Relaxed surfaces of ZrTi2C3 (P-3m1)

Miller indices refer to the conventional cell with roughly a = 3.2 Å, c = 7.7 Å. A slab's termination, or an adsorbate's site, needn't be the most stable one. Unless it was free, the lattice is the bulk crystal's, which may come from another functional.

A (10-12) slab (15 C, 10 Ti and 5 Zr atoms), relaxed in r2SCAN:
30
Lattice="3.1619 0 0 0 9.4574 0 0 0 24.0611" pbc="T T F"
C 1.581 4.595 7.482
Zr 0 6.309 7.528
C 1.581 1.523 7.632
C 1.581 7.971 7.581
Ti 0 0.006 7.749
Ti 0 3.044 7.671
C 0 3.033 9.74
Ti 1.581 1.494 9.819
Zr 1.581 4.717 9.787
C 0 6.37 9.793
Ti 1.581 7.88 9.836
C 0 9.413 9.823
C 1.581 1.441 11.985
Zr 0 3.115 12.031
Ti 0 6.318 12.045
C 1.581 7.843 12.031
Ti 0 9.368 12.016
C 1.581 4.788 12.076
Ti 1.581 4.735 14.242
C 0 6.273 14.238
Ti 1.581 7.807 14.225
Zr 1.581 1.512 14.274
C 0 3.196 14.321
C 0 9.316 14.268
Ti 0 6.223 16.313
Ti 0 3.185 16.39
C 1.581 4.706 16.429
C 1.581 7.715 16.481
Zr 0 9.377 16.533
C 1.581 1.634 16.579
